Relaxed surfaces of LaCuO2 (R-3m)

Miller indices refer to the conventional cell with roughly a = 3.8 Å, c = 17.1 Å. A slab's termination, or an adsorbate's site, needn't be the most stable one. Unless it was free, the lattice is the bulk crystal's, which may come from another functional.

A (01-12) slab (5 Cu, 5 La and 10 O atoms), relaxed in r2SCAN+rVV10:
20
Lattice="3.8392 0 0 0 6.0366 0 0 0 29.3253" pbc="T T F"
O 0 0.071 8.019
La 1.92 4.916 8.549
Cu 0 1.752 8.606
O 0 3.461 9.134
O 1.92 4.938 10.901
Cu 1.92 0.566 11.568
La 0 3.554 11.552
O 1.92 2.227 12.233
O 0 3.728 13.995
La 1.92 2.374 14.663
Cu 0 5.392 14.663
O 0 1.02 15.33
O 1.92 2.521 17.092
La 0 1.194 17.773
Cu 1.92 4.182 17.758
O 1.92 5.847 18.425
O 0 1.287 20.191
Cu 0 2.997 20.719
La 1.92 5.869 20.776
O 0 4.678 21.306

A (01-12) slab (7 Cu, 7 La and 14 O atoms), relaxed in r2SCAN+rVV10 with the first 10 atoms held:
28
Lattice="3.8392 0 0 0 6.0366 0 0 0 35.5105" pbc="T T F"
La 1.92 2.374 14.663
Cu 0 5.392 14.663
O 0 1.021 15.32
O 1.92 2.506 17.098
La 0 1.153 17.755
Cu 1.92 4.172 17.755
O 1.92 5.837 18.413
O 0 1.285 20.19
Cu 0 2.951 20.848
La 1.92 5.969 20.848
O 0 0.071 8.019
La 1.92 4.916 8.549
Cu 0 1.752 8.606
O 0 3.461 9.134
O 1.92 4.938 10.901
Cu 1.92 0.566 11.568
La 0 3.554 11.552
O 1.92 2.227 12.233
O 0 3.728 13.995
O 0 4.615 21.515
O 1.92 0.079 23.277
Cu 1.92 1.74 23.943
La 0 4.789 23.958
O 1.92 3.406 24.61
O 0 4.882 26.376
Cu 0 0.555 26.904
La 1.92 3.427 26.961
O 0 2.236 27.492
